Relaxed structures: P-3m1 PtSe2(0001) on P-3m1 PdTe2(0001)

9 cells of PtSe2(0001) on 7 of PdTe2(0001), with [1-210] along [5-4-10]; the film is strained by −4.1% and −4.1% in the plane and +6.6% along its normal. The learned potential PET-MAD placed the film on the substrate, for up to three pairs of terminations. DFT then relaxed up to 6 Å on each side of the interface, with the rest of the substrate held and the rest of the film rigid, and the same atoms of each slab alone.

The interface (21 Pd, 27 Pt, 54 Se and 42 Te atoms), relaxed in r2SCAN+rVV10:
144
Lattice="-2.0278 10.537 0 -8.1114 -7.0247 0 0 0 44.8" pbc="T T F"
Te -8.113 -2.342 7.264
Te -4.058 -2.342 7.264
Te -6.085 1.171 7.264
Te -2.03 1.171 7.264
Te -8.113 4.683 7.264
Te -4.058 4.683 7.264
Te -2.03 8.195 7.264
Pd -6.085 -3.513 8.632
Pd -8.113 -0.001 8.632
Pd -4.057 -0.001 8.632
Pd -0.002 -0.001 8.632
Pd -6.085 3.511 8.632
Pd -2.03 3.511 8.632
Pd -4.057 7.024 8.632
Te -8.115 -4.684 9.975
Te -6.087 -1.171 9.975
Te -2.031 -1.171 9.975
Te -8.115 2.341 9.975
Te -4.059 2.341 9.975
Te -6.087 5.853 9.975
Te -2.031 5.853 9.975
Te -8.111 -2.342 12.437
Te -4.056 -2.342 12.437
Te -6.084 1.171 12.437
Te -2.028 1.171 12.437
Te -8.111 4.683 12.437
Te -4.056 4.683 12.437
Te -2.028 8.195 12.437
Pd -6.083 -3.512 13.805
Pd -8.111 0 13.805
Pd -4.056 0 13.805
Pd 0 0 13.805
Pd -6.084 3.512 13.805
Pd -2.028 3.512 13.805
Pd -4.056 7.025 13.805
Te -8.111 -4.683 15.172
Te -6.084 -1.171 15.172
Te -2.028 -1.171 15.172
Te -8.111 2.342 15.172
Te -4.056 2.342 15.172
Te -6.084 5.854 15.172
Te -2.028 5.854 15.172
Te -2.012 1.152 17.547
Te -8.088 -2.365 17.592
Te -4.035 -2.368 17.617
Te -6.069 1.157 17.603
Te -8.096 4.67 17.605
Te -4.047 4.663 17.602
Te -2.022 8.163 17.598
Pd -8.102 -0.021 18.947
Pd -4.03 -0.007 18.926
Pd -2.016 3.484 18.907
Pd -2.033 10.525 18.911
Pd -6.073 -3.529 18.965
Pd -6.075 3.5 18.963
Pd -4.046 6.998 18.972
Te -8.127 -4.717 20.293
Te -6.045 -1.168 20.281
Te -2.018 -1.186 20.299
Te -8.155 2.331 20.271
Te -4.033 2.332 20.291
Te -6.088 5.834 20.338
Te -2.017 5.778 20.295
Se -6.163 -4.943 23.483
Se -3.458 -2.591 23.471
Se -6.86 -1.425 23.532
Se -0.73 -0.246 23.502
Se -4.133 0.892 23.509
Se -7.489 2.068 23.539
Se -1.435 3.261 23.5
Se -4.796 4.411 23.475
Se -2.089 6.793 23.517
Pt -8.182 -5.32 24.893
Pt -5.48 -2.991 24.88
Pt -8.877 -1.815 24.915
Pt -2.767 -0.655 24.887
Pt -6.151 0.513 24.928
Pt -9.529 1.705 24.917
Pt -3.458 2.857 24.89
Pt -6.824 4.043 24.884
Pt -4.134 6.378 24.867
Se -7.505 -3.371 26.281
Se -4.782 -1.061 26.282
Se -8.189 0.133 26.304
Se -2.098 1.299 26.279
Se -5.48 2.482 26.283
Se -8.846 3.674 26.284
Se -2.809 4.814 26.274
Se -6.152 5.995 26.255
Se -3.453 8.316 26.271
Se -6.15 -4.928 29.299
Se -3.446 -2.586 29.299
Se -6.826 -1.416 29.299
Se -0.742 -0.245 29.299
Se -4.122 0.926 29.299
Se -7.502 2.097 29.299
Se -1.418 3.268 29.299
Se -4.798 4.438 29.299
Se -2.094 6.78 29.299
Pt -8.178 -5.319 30.698
Pt -5.475 -2.978 30.698
Pt -8.854 -1.807 30.698
Pt -2.771 -0.636 30.698
Pt -6.151 0.535 30.698
Pt -9.53 1.706 30.698
Pt -3.447 2.876 30.698
Pt -6.827 4.047 30.698
Pt -4.123 6.389 30.698
Se -7.503 -3.368 32.098
Se -4.799 -1.026 32.098
Se -8.178 0.145 32.098
Se -2.095 1.315 32.098
Se -5.475 2.486 32.098
Se -8.854 3.657 32.098
Se -2.771 4.828 32.098
Se -6.151 5.998 32.098
Se -3.447 8.34 32.098
Se -6.149 -4.924 34.95
Se -3.445 -2.583 34.95
Se -6.825 -1.412 34.95
Se -0.742 -0.241 34.95
Se -4.121 0.93 34.95
Se -7.501 2.1 34.95
Se -1.417 3.271 34.95
Se -4.797 4.442 34.95
Se -2.093 6.784 34.95
Pt -8.176 -5.313 36.331
Pt -5.472 -2.972 36.331
Pt -8.852 -1.801 36.331
Pt -2.769 -0.63 36.331
Pt -6.148 0.541 36.331
Pt -9.528 1.711 36.331
Pt -3.444 2.882 36.331
Pt -6.824 4.053 36.331
Pt -4.12 6.394 36.331
Se -7.5 -3.362 37.737
Se -4.796 -1.02 37.737
Se -8.176 0.15 37.737
Se -2.092 1.321 37.737
Se -5.472 2.492 37.737
Se -8.852 3.663 37.737
Se -2.768 4.833 37.737
Se -6.148 6.004 37.737
Se -3.444 8.346 37.737

The strained slab of P-3m1 PtSe2(0001) alone (27 Pt and 54 Se atoms), relaxed in r2SCAN+rVV10:
81
Lattice="-2.0278 10.537 0 -8.1114 -7.0247 0 0 0 28" pbc="T T F"
Se -6.156 -4.943 6.927
Se -3.452 -2.6 6.926
Se -6.831 -1.43 6.927
Se -0.748 -0.259 6.926
Se -4.128 0.911 6.926
Se -7.508 2.082 6.926
Se -1.424 3.253 6.927
Se -4.804 4.424 6.927
Se -2.1 6.765 6.927
Pt -8.184 -5.333 8.318
Pt -5.479 -2.991 8.318
Pt -8.859 -1.82 8.318
Pt -2.776 -0.649 8.318
Pt -6.155 0.522 8.318
Pt -9.535 1.693 8.318
Pt -3.452 2.862 8.318
Pt -6.831 4.033 8.318
Pt -4.128 6.375 8.318
Se -7.507 -3.381 9.693
Se -4.804 -1.039 9.693
Se -8.183 0.132 9.693
Se -2.1 1.302 9.694
Se -5.479 2.473 9.694
Se -8.859 3.644 9.693
Se -2.776 4.814 9.692
Se -6.156 5.985 9.694
Se -3.452 8.327 9.693
Se -6.158 -4.941 12.601
Se -3.455 -2.599 12.601
Se -6.834 -1.428 12.601
Se -0.751 -0.257 12.601
Se -4.13 0.913 12.601
Se -7.51 2.084 12.601
Se -1.427 3.255 12.601
Se -4.807 4.426 12.601
Se -2.103 6.767 12.601
Pt -8.187 -5.332 14
Pt -5.483 -2.99 14
Pt -8.863 -1.819 14
Pt -2.779 -0.649 14
Pt -6.159 0.522 14
Pt -9.539 1.693 14
Pt -3.455 2.864 14
Pt -6.835 4.035 14
Pt -4.131 6.376 14
Se -7.511 -3.38 15.4
Se -4.807 -1.039 15.4
Se -8.187 0.132 15.4
Se -2.103 1.303 15.4
Se -5.483 2.473 15.4
Se -8.863 3.644 15.4
Se -2.779 4.815 15.4
Se -6.159 5.986 15.4
Se -3.455 8.327 15.4
Se -6.157 -4.937 18.252
Se -3.454 -2.595 18.252
Se -6.833 -1.425 18.252
Se -0.75 -0.254 18.252
Se -4.13 0.917 18.252
Se -7.509 2.088 18.252
Se -1.426 3.258 18.252
Se -4.806 4.429 18.252
Se -2.102 6.771 18.252
Pt -8.185 -5.326 19.633
Pt -5.481 -2.984 19.633
Pt -8.86 -1.814 19.633
Pt -2.777 -0.643 19.633
Pt -6.157 0.528 19.633
Pt -9.536 1.699 19.633
Pt -3.453 2.869 19.633
Pt -6.833 4.04 19.633
Pt -4.129 6.382 19.633
Se -7.508 -3.375 21.039
Se -4.804 -1.033 21.039
Se -8.184 0.138 21.039
Se -2.101 1.308 21.039
Se -5.48 2.479 21.039
Se -8.86 3.65 21.039
Se -2.777 4.821 21.039
Se -6.156 5.992 21.039
Se -3.453 8.333 21.039
